Relaxed structures from a DFT study of P on N's site at the threading mixed (a+c) dislocation in GaN (P63mc)

They can include metastable forms and reference structures, such as a clean host or a free molecule. Learned potentials proposed many of the starting structures, and made any amorphous part.

The defect in the perfect supercell (Ga336N335P, charge +2), relaxed in r2SCAN:
672
Lattice="17.5099 -19.2996 0 20.6935 19.2996 0 0 0 10.3674" pbc="T T T"
Ga 1.618 -0.984 -0.001
Ga 36.586 -0.983 -0.001
Ga 20.693 15.599 -0.001
Ga 17.512 -17.712 0.09
Ga 15.7 -14.589 0.085
Ga 19.322 -14.591 0.086
N 22.311 -14.698 1.95
N 14.309 -11.931 1.948
N 17.51 -11.942 1.945
N 20.711 -11.931 1.948
N 9.544 -9.187 1.949
N 12.725 -9.181 1.949
N 15.915 -9.186 1.95
N 19.105 -9.186 1.95
N 22.294 -9.181 1.949
N 25.475 -9.186 1.949
N 7.957 -6.433 1.949
N 11.139 -6.429 1.948
N 14.325 -6.43 1.948
N 17.51 -6.43 1.949
N 20.695 -6.43 1.948
N 23.881 -6.428 1.948
N 27.063 -6.431 1.948
N 30.245 -6.434 1.948
N 6.368 -3.678 1.949
N 9.551 -3.675 1.948
N 12.735 -3.674 1.948
N 15.919 -3.674 1.948
N 19.102 -3.674 1.948
N 22.286 -3.674 1.948
N 25.47 -3.674 1.948
N 28.652 -3.676 1.948
N 31.834 -3.679 1.949
N 1.598 -0.94 1.95
N 7.962 -0.919 1.949
N 11.145 -0.919 1.948
N 14.328 -0.918 1.948
N 17.511 -0.918 1.948
N 20.693 -0.918 1.948
N 23.876 -0.918 1.948
N 27.059 -0.919 1.948
N 30.241 -0.92 1.949
N 36.605 -0.94 1.949
N 3.191 1.835 1.945
N 9.556 1.839 1.949
N 12.738 1.838 1.948
N 15.92 1.838 1.948
N 19.102 1.838 1.947
N 22.284 1.838 1.948
N 25.465 1.838 1.948
N 28.647 1.838 1.948
N 35.013 1.836 1.945
N 7.974 4.599 1.95
N 11.151 4.597 1.948
N 14.33 4.595 1.948
N 17.511 4.595 1.948
N 20.692 4.594 1.948
N 23.872 4.595 1.948
N 27.052 4.596 1.948
N 30.229 4.598 1.95
N 33.402 4.601 1.949
N 9.559 7.355 1.949
N 12.739 7.353 1.948
N 15.92 7.351 1.948
N 19.101 7.351 1.948
N 22.283 7.351 1.948
N 25.464 7.352 1.948
N 28.644 7.354 1.949
N 11.146 10.111 1.948
N 14.327 10.107 1.948
N 17.51 10.106 1.948
N 20.692 10.106 1.948
N 23.875 10.106 1.948
N 27.057 10.108 1.948
N 15.917 12.861 1.949
N 19.101 12.86 1.949
N 22.285 12.86 1.949
N 25.469 12.861 1.949
N 17.51 -17.515 2.011
N 15.87 -14.678 2.012
N 19.15 -14.679 2.012
N 11.131 -11.942 1.95
N 23.889 -11.941 1.95
N 4.779 -0.923 1.951
N 33.424 -0.923 1.951
N 6.375 1.839 1.95
N 31.829 1.838 1.95
N 17.506 15.612 1.95
N 20.693 15.613 1.951
N 23.88 15.612 1.95
Ga 17.509 -15.619 2.549
Ga 14.284 -15.632 2.603
Ga 20.735 -15.633 2.604
Ga 12.721 -12.859 2.59
Ga 22.299 -12.859 2.591
Ga 15.906 -12.826 2.602
Ga 19.112 -12.826 2.602
Ga 11.135 -10.103 2.589
Ga 14.317 -10.092 2.592
Ga 17.51 -10.098 2.588
Ga 20.702 -10.092 2.592
Ga 23.885 -10.102 2.589
Ga 27.066 -10.106 2.588
Ga 28.653 -7.351 2.588
Ga 9.549 -7.349 2.588
Ga 12.731 -7.342 2.589
Ga 15.917 -7.345 2.588
Ga 19.103 -7.345 2.588
Ga 22.289 -7.342 2.589
Ga 25.472 -7.347 2.588
Ga 4.781 -4.602 2.59
Ga 7.961 -4.595 2.588
Ga 11.143 -4.591 2.588
Ga 14.327 -4.591 2.587
Ga 17.51 -4.591 2.587
Ga 20.694 -4.59 2.587
Ga 23.878 -4.59 2.588
Ga 27.06 -4.593 2.588
Ga 30.241 -4.596 2.588
Ga 3.195 -1.853 2.593
Ga 35.008 -1.853 2.593
Ga 6.374 -1.841 2.589
Ga 9.555 -1.837 2.588
Ga 12.737 -1.836 2.587
Ga 15.919 -1.836 2.587
Ga 19.102 -1.836 2.587
Ga 22.284 -1.836 2.587
Ga 25.467 -1.836 2.587
Ga 28.648 -1.838 2.588
Ga 31.829 -1.841 2.589
Ga 1.624 0.893 2.605
Ga 4.787 0.915 2.589
Ga 7.967 0.918 2.589
Ga 11.148 0.919 2.588
Ga 14.329 0.92 2.587
Ga 17.511 0.92 2.587
Ga 20.692 0.92 2.587
Ga 23.874 0.919 2.587
Ga 27.055 0.919 2.587
Ga 30.236 0.918 2.588
Ga 33.416 0.915 2.588
Ga 36.58 0.893 2.604
Ga 6.389 3.677 2.593
Ga 9.563 3.676 2.589
Ga 12.741 3.676 2.588
Ga 15.921 3.676 2.587
Ga 19.101 3.675 2.587
Ga 22.282 3.675 2.587
Ga 25.462 3.676 2.588
Ga 28.64 3.676 2.589
Ga 31.814 3.677 2.592
Ga 7.97 6.437 2.589
Ga 11.149 6.434 2.588
Ga 14.329 6.433 2.587
Ga 17.51 6.432 2.587
Ga 20.692 6.432 2.587
Ga 23.873 6.432 2.587
Ga 27.054 6.433 2.588
Ga 30.234 6.436 2.589
Ga 12.736 9.19 2.588
Ga 15.918 9.188 2.588
Ga 19.101 9.187 2.588
Ga 22.284 9.187 2.588
Ga 25.466 9.189 2.588
Ga 28.648 9.192 2.588
Ga 14.324 11.944 2.588
Ga 17.508 11.942 2.588
Ga 20.693 11.942 2.589
Ga 23.877 11.943 2.589
Ga 27.061 11.945 2.588
Ga 15.911 14.697 2.59
Ga 19.099 14.696 2.59
Ga 22.287 14.696 2.59
Ga 20.693 17.45 2.592
N 14.296 -15.635 4.541
N 17.51 -15.623 4.517
N 20.724 -15.635 4.542
N 12.728 -12.863 4.542
N 22.292 -12.863 4.543
N 15.913 -12.836 4.54
N 19.107 -12.836 4.54
N 11.138 -10.106 4.541
N 14.321 -10.099 4.543
N 17.51 -10.102 4.542
N 20.699 -10.099 4.543
N 23.882 -10.105 4.541
N 27.064 -10.108 4.54
N 9.55 -7.35 4.54
N 28.653 -7.352 4.54
N 12.732 -7.346 4.541
N 15.918 -7.348 4.541
N 19.103 -7.348 4.541
N 22.288 -7.346 4.541
N 25.471 -7.35 4.54
N 4.779 -4.6 4.542
N 7.961 -4.596 4.541
N 11.143 -4.592 4.54
N 14.327 -4.593 4.54
N 17.51 -4.593 4.54
N 20.694 -4.593 4.54
N 23.878 -4.592 4.54
N 27.06 -4.594 4.54
N 30.242 -4.597 4.54
N 3.19 -1.847 4.544
N 6.371 -1.84 4.542
N 9.554 -1.838 4.54
N 12.736 -1.837 4.54
N 15.919 -1.837 4.54
N 19.102 -1.837 4.539
N 22.285 -1.837 4.54
N 25.467 -1.837 4.54
N 28.65 -1.839 4.54
N 31.832 -1.841 4.541
N 35.013 -1.847 4.544
N 1.616 0.901 4.542
N 4.783 0.916 4.543
N 7.965 0.918 4.541
N 11.147 0.919 4.54
N 14.329 0.919 4.54
N 17.511 0.919 4.539
N 20.693 0.919 4.539
N 23.875 0.918 4.54
N 27.057 0.918 4.54
N 30.238 0.917 4.541
N 33.42 0.915 4.543
N 36.587 0.901 4.541
N 6.381 3.676 4.544
N 9.56 3.675 4.541
N 12.739 3.675 4.54
N 15.92 3.675 4.54
N 19.101 3.675 4.539
N 22.283 3.675 4.539
N 25.464 3.675 4.54
N 28.644 3.675 4.541
N 31.822 3.675 4.543
N 7.965 6.435 4.541
N 11.147 6.433 4.54
N 14.328 6.432 4.54
N 17.51 6.432 4.54
N 20.692 6.431 4.54
N 23.874 6.432 4.54
N 27.056 6.433 4.54
N 30.238 6.434 4.541
N 12.736 9.189 4.54
N 15.918 9.188 4.54
N 19.101 9.188 4.54
N 22.284 9.188 4.54
N 25.467 9.189 4.54
N 28.65 9.191 4.54
N 14.325 11.945 4.54
N 17.509 11.944 4.541
N 20.693 11.944 4.541
N 23.877 11.944 4.541
N 27.061 11.945 4.541
N 15.914 14.699 4.541
N 19.1 14.699 4.542
N 22.286 14.699 4.542
N 20.693 17.456 4.544
Ga 17.51 -17.493 5.114
Ga 15.888 -14.688 5.112
Ga 19.132 -14.688 5.113
Ga 22.306 -14.7 5.185
Ga 11.133 -11.943 5.18
Ga 14.313 -11.934 5.184
Ga 17.51 -11.936 5.19
Ga 20.707 -11.934 5.184
Ga 23.887 -11.943 5.18
Ga 9.546 -9.188 5.18
Ga 12.727 -9.182 5.18
Ga 15.916 -9.184 5.18
Ga 19.104 -9.184 5.18
Ga 22.293 -9.182 5.18
Ga 25.475 -9.187 5.18
Ga 7.958 -6.434 5.18
Ga 11.14 -6.429 5.179
Ga 14.325 -6.429 5.18
Ga 17.51 -6.429 5.179
Ga 20.695 -6.429 5.18
Ga 23.881 -6.429 5.179
Ga 27.063 -6.432 5.179
Ga 30.244 -6.435 5.179
Ga 6.37 -3.679 5.18
Ga 9.552 -3.675 5.179
Ga 12.735 -3.675 5.179
Ga 15.919 -3.674 5.179
Ga 19.102 -3.674 5.179
Ga 22.286 -3.674 5.179
Ga 25.469 -3.675 5.179
Ga 28.651 -3.677 5.179
Ga 31.833 -3.68 5.18
Ga 1.598 -0.936 5.185
Ga 4.782 -0.924 5.181
Ga 7.964 -0.92 5.18
Ga 11.146 -0.919 5.179
Ga 14.328 -0.919 5.179
Ga 17.511 -0.919 5.179
Ga 20.693 -0.919 5.179
Ga 23.876 -0.919 5.179
Ga 27.058 -0.919 5.179
Ga 30.24 -0.921 5.18
Ga 33.421 -0.924 5.181
Ga 36.605 -0.936 5.185
Ga 3.196 1.833 5.191
Ga 6.376 1.837 5.181
Ga 9.558 1.837 5.18
Ga 12.739 1.837 5.179
Ga 15.92 1.837 5.179
Ga 19.102 1.837 5.178
Ga 22.283 1.837 5.179
Ga 25.465 1.837 5.179
Ga 28.646 1.837 5.18
Ga 31.827 1.836 5.181
Ga 35.007 1.833 5.191
Ga 7.973 4.597 5.181
Ga 11.151 4.595 5.179
Ga 14.33 4.594 5.179
Ga 17.511 4.593 5.179
Ga 20.692 4.593 5.179
Ga 23.873 4.593 5.179
Ga 27.053 4.595 5.179
Ga 30.231 4.596 5.18
Ga 33.408 4.599 5.185
Ga 15.92 7.35 5.179
Ga 19.101 7.349 5.179
Ga 22.283 7.349 5.179
Ga 9.558 7.354 5.18
Ga 12.738 7.351 5.179
Ga 25.465 7.35 5.179
Ga 28.646 7.353 5.18
Ga 11.146 10.11 5.179
Ga 14.327 10.106 5.179
Ga 17.509 10.105 5.179
Ga 20.692 10.104 5.179
Ga 23.875 10.105 5.179
Ga 27.058 10.107 5.18
Ga 15.916 12.86 5.18
Ga 19.1 12.859 5.18
Ga 22.285 12.859 5.18
Ga 25.47 12.861 5.18
Ga 17.505 15.612 5.181
Ga 20.693 15.614 5.181
Ga 23.881 15.613 5.181
N 17.51 -17.508 7.053
N 15.875 -14.68 7.051
N 19.145 -14.68 7.051
N 22.302 -14.699 7.135
N 11.132 -11.942 7.133
N 14.314 -11.937 7.135
N 17.51 -11.949 7.144
N 20.706 -11.937 7.135
N 23.888 -11.941 7.133
N 9.545 -9.187 7.132
N 12.727 -9.183 7.132
N 15.918 -9.188 7.134
N 19.102 -9.188 7.134
N 22.293 -9.183 7.132
N 25.475 -9.186 7.132
N 7.957 -6.432 7.132
N 11.139 -6.429 7.132
N 14.326 -6.431 7.132
N 17.51 -6.431 7.132
N 20.695 -6.43 7.132
N 23.881 -6.429 7.132
N 27.063 -6.431 7.132
N 30.245 -6.434 7.132
N 6.368 -3.677 7.133
N 9.55 -3.675 7.132
N 12.735 -3.675 7.132
N 15.919 -3.675 7.132
N 19.102 -3.674 7.132
N 22.286 -3.674 7.132
N 25.47 -3.674 7.132
N 28.652 -3.676 7.132
N 31.835 -3.678 7.133
N 1.595 -0.933 7.136
N 4.778 -0.92 7.135
N 7.961 -0.919 7.133
N 11.145 -0.919 7.132
N 14.328 -0.918 7.131
N 17.51 -0.918 7.131
N 20.693 -0.918 7.131
N 23.876 -0.918 7.131
N 27.059 -0.919 7.132
N 30.242 -0.92 7.133
N 33.425 -0.92 7.134
N 36.609 -0.933 7.136
N 3.183 1.84 7.146
N 6.371 1.838 7.134
N 9.555 1.838 7.133
N 12.737 1.838 7.132
N 15.92 1.838 7.131
N 19.102 1.838 7.131
N 22.284 1.838 7.131
N 25.466 1.838 7.132
N 28.648 1.838 7.132
N 31.832 1.838 7.134
N 35.02 1.84 7.146
N 7.971 4.598 7.132
N 11.15 4.597 7.132
N 14.33 4.595 7.131
N 17.511 4.595 7.131
N 20.692 4.594 7.131
N 23.873 4.595 7.131
N 27.053 4.596 7.132
N 30.232 4.598 7.132
N 33.411 4.601 7.135
N 9.558 7.355 7.132
N 12.739 7.353 7.132
N 15.92 7.351 7.131
N 19.101 7.351 7.131
N 22.283 7.351 7.132
N 25.464 7.352 7.132
N 28.645 7.354 7.132
N 11.146 10.111 7.132
N 14.327 10.108 7.132
N 17.51 10.106 7.132
N 20.692 10.106 7.132
N 23.875 10.107 7.132
N 27.057 10.109 7.132
N 15.917 12.862 7.132
N 19.101 12.861 7.133
N 22.285 12.861 7.133
N 25.468 12.862 7.132
N 17.507 15.615 7.133
N 20.693 15.614 7.134
N 23.879 15.615 7.133
Ga 17.509 -15.619 7.491
Ga 14.316 -15.612 7.764
Ga 20.703 -15.612 7.764
Ga 12.721 -12.859 7.772
Ga 15.905 -12.864 7.762
Ga 19.113 -12.864 7.762
Ga 22.299 -12.858 7.772
Ga 11.136 -10.103 7.771
Ga 14.319 -10.096 7.769
Ga 17.51 -10.104 7.775
Ga 20.7 -10.096 7.769
Ga 23.884 -10.102 7.771
Ga 27.065 -10.106 7.771
Ga 28.653 -7.351 7.771
Ga 9.549 -7.349 7.771
Ga 12.731 -7.344 7.771
Ga 15.918 -7.347 7.771
Ga 19.102 -7.346 7.771
Ga 22.289 -7.344 7.771
Ga 25.472 -7.348 7.771
Ga 4.78 -4.601 7.771
Ga 7.961 -4.595 7.771
Ga 11.143 -4.591 7.771
Ga 14.327 -4.591 7.771
Ga 17.51 -4.591 7.771
Ga 20.694 -4.591 7.771
Ga 23.878 -4.59 7.771
Ga 27.06 -4.593 7.771
Ga 30.242 -4.596 7.771
Ga 3.192 -1.848 7.77
Ga 6.372 -1.839 7.772
Ga 9.554 -1.837 7.771
Ga 12.737 -1.836 7.771
Ga 15.919 -1.836 7.771
Ga 19.102 -1.836 7.77
Ga 22.284 -1.836 7.77
Ga 25.467 -1.836 7.771
Ga 28.649 -1.838 7.771
Ga 31.831 -1.84 7.772
Ga 35.011 -1.848 7.769
Ga 1.589 0.911 7.763
Ga 4.782 0.918 7.776
Ga 7.965 0.919 7.772
Ga 11.147 0.919 7.771
Ga 14.329 0.919 7.771
Ga 17.511 0.92 7.77
Ga 20.692 0.92 7.77
Ga 23.874 0.919 7.771
Ga 27.056 0.919 7.771
Ga 30.238 0.918 7.772
Ga 33.421 0.918 7.776
Ga 36.615 0.911 7.763
Ga 6.384 3.677 7.77
Ga 9.562 3.676 7.771
Ga 12.74 3.676 7.771
Ga 15.92 3.676 7.771
Ga 19.101 3.675 7.77
Ga 22.282 3.676 7.771
Ga 25.462 3.676 7.771
Ga 28.641 3.676 7.771
Ga 31.819 3.677 7.77
Ga 7.969 6.436 7.771
Ga 11.149 6.434 7.771
Ga 14.329 6.433 7.771
Ga 17.51 6.432 7.771
Ga 20.692 6.432 7.771
Ga 23.873 6.432 7.771
Ga 27.054 6.433 7.771
Ga 30.235 6.436 7.771
Ga 12.736 9.19 7.771
Ga 15.918 9.188 7.771
Ga 19.101 9.187 7.771
Ga 22.284 9.187 7.771
Ga 25.466 9.189 7.771
Ga 28.648 9.192 7.771
Ga 14.324 11.944 7.771
Ga 17.508 11.943 7.771
Ga 20.693 11.942 7.771
Ga 23.877 11.943 7.771
Ga 27.061 11.946 7.771
Ga 15.913 14.698 7.771
Ga 19.099 14.697 7.772
Ga 22.287 14.697 7.772
Ga 20.693 17.45 7.772
N 14.237 -15.616 9.724
P 17.51 -15.622 9.707
N 20.784 -15.616 9.724
N 12.712 -12.855 9.727
N 22.307 -12.855 9.727
N 15.872 -12.803 9.723
N 19.147 -12.806 9.723
N 11.134 -10.101 9.724
N 14.311 -10.075 9.721
N 17.51 -10.102 9.727
N 20.708 -10.076 9.721
N 23.886 -10.1 9.725
N 27.066 -10.107 9.724
N 28.653 -7.352 9.724
N 9.549 -7.349 9.724
N 12.73 -7.339 9.723
N 15.918 -7.346 9.724
N 19.102 -7.346 9.724
N 22.291 -7.339 9.723
N 25.472 -7.348 9.724
N 4.784 -4.607 9.724
N 7.962 -4.596 9.724
N 11.143 -4.59 9.723
N 14.327 -4.592 9.723
N 17.511 -4.592 9.723
N 20.694 -4.591 9.723
N 23.878 -4.59 9.723
N 27.06 -4.594 9.723
N 30.241 -4.597 9.724
N 3.207 -1.868 9.722
N 34.997 -1.867 9.722
N 6.375 -1.842 9.725
N 9.555 -1.838 9.724
N 12.737 -1.837 9.723
N 15.919 -1.837 9.723
N 19.102 -1.837 9.723
N 22.284 -1.837 9.723
N 25.467 -1.837 9.723
N 28.648 -1.84 9.724
N 31.829 -1.843 9.725
N 1.627 0.848 9.724
N 4.787 0.914 9.728
N 7.969 0.916 9.725
N 11.149 0.918 9.724
N 14.33 0.918 9.723
N 17.511 0.919 9.723
N 20.692 0.919 9.723
N 23.874 0.918 9.723
N 27.055 0.918 9.723
N 30.235 0.915 9.725
N 33.418 0.914 9.728
N 36.579 0.851 9.724
N 6.412 3.672 9.722
N 9.57 3.674 9.723
N 12.743 3.675 9.723
N 15.921 3.675 9.723
N 19.101 3.675 9.723
N 22.281 3.675 9.723
N 25.46 3.674 9.723
N 28.633 3.674 9.723
N 31.792 3.671 9.721
N 7.973 6.436 9.725
N 11.15 6.433 9.724
N 14.329 6.432 9.723
N 17.51 6.431 9.723
N 20.692 6.431 9.723
N 23.873 6.432 9.723
N 27.053 6.433 9.724
N 30.231 6.435 9.724
N 12.736 9.189 9.723
N 15.918 9.188 9.723
N 19.101 9.187 9.723
N 22.284 9.187 9.724
N 25.466 9.188 9.724
N 28.648 9.191 9.724
N 14.323 11.943 9.723
N 17.508 11.942 9.724
N 20.693 11.942 9.724
N 23.878 11.942 9.724
N 27.062 11.944 9.724
N 15.909 14.693 9.724
N 19.098 14.694 9.725
N 22.288 14.694 9.725
N 20.694 17.44 9.728
Ga 22.36 -14.695 10.365
Ga 11.12 -11.936 10.365
Ga 14.282 -11.897 10.364
Ga 17.509 -11.943 10.361
Ga 20.738 -11.897 10.365
Ga 23.9 -11.936 10.365
Ga 9.542 -9.185 10.364
Ga 12.718 -9.17 10.365
Ga 15.916 -9.181 10.364
Ga 19.104 -9.181 10.364
Ga 22.302 -9.17 10.365
Ga 25.479 -9.184 10.364
Ga 7.957 -6.433 10.363
Ga 11.137 -6.426 10.363
Ga 14.325 -6.428 10.363
Ga 17.51 -6.427 10.363
Ga 20.695 -6.427 10.363
Ga 23.883 -6.425 10.363
Ga 27.064 -6.431 10.363
Ga 30.244 -6.435 10.363
Ga 6.371 -3.68 10.364
Ga 9.552 -3.675 10.363
Ga 12.736 -3.674 10.363
Ga 15.919 -3.674 10.363
Ga 19.102 -3.674 10.363
Ga 22.286 -3.674 10.363
Ga 25.47 -3.674 10.363
Ga 28.651 -3.677 10.363
Ga 31.831 -3.681 10.364
Ga 4.786 -0.926 10.365
Ga 7.966 -0.921 10.364
Ga 11.147 -0.92 10.363
Ga 14.329 -0.919 10.362
Ga 17.511 -0.919 10.362
Ga 20.693 -0.919 10.362
Ga 23.875 -0.919 10.362
Ga 27.057 -0.92 10.363
Ga 30.237 -0.922 10.364
Ga 33.417 -0.926 10.365
Ga 3.196 1.835 10.361
Ga 6.382 1.835 10.364
Ga 9.56 1.837 10.363
Ga 12.74 1.837 10.363
Ga 15.921 1.837 10.362
Ga 19.102 1.837 10.362
Ga 22.283 1.837 10.362
Ga 25.464 1.837 10.363
Ga 28.644 1.836 10.363
Ga 31.822 1.835 10.364
Ga 35.008 1.836 10.361
Ga 7.991 4.598 10.365
Ga 11.157 4.595 10.363
Ga 14.332 4.594 10.363
Ga 17.512 4.593 10.362
Ga 20.691 4.593 10.363
Ga 23.871 4.593 10.363
Ga 27.047 4.595 10.363
Ga 30.213 4.597 10.365
Ga 33.354 4.604 10.364
Ga 15.92 7.349 10.363
Ga 19.101 7.348 10.363
Ga 22.282 7.349 10.363
Ga 9.563 7.356 10.364
Ga 12.74 7.351 10.363
Ga 25.463 7.35 10.363
Ga 28.641 7.354 10.364
Ga 11.147 10.11 10.363
Ga 14.327 10.105 10.363
Ga 17.509 10.103 10.363
Ga 20.692 10.102 10.363
Ga 23.875 10.104 10.363
Ga 27.057 10.107 10.364
Ga 15.914 12.855 10.364
Ga 19.1 12.854 10.364
Ga 22.286 12.854 10.364
Ga 25.471 12.856 10.364
Ga 17.499 15.598 10.366
Ga 23.887 15.598 10.366
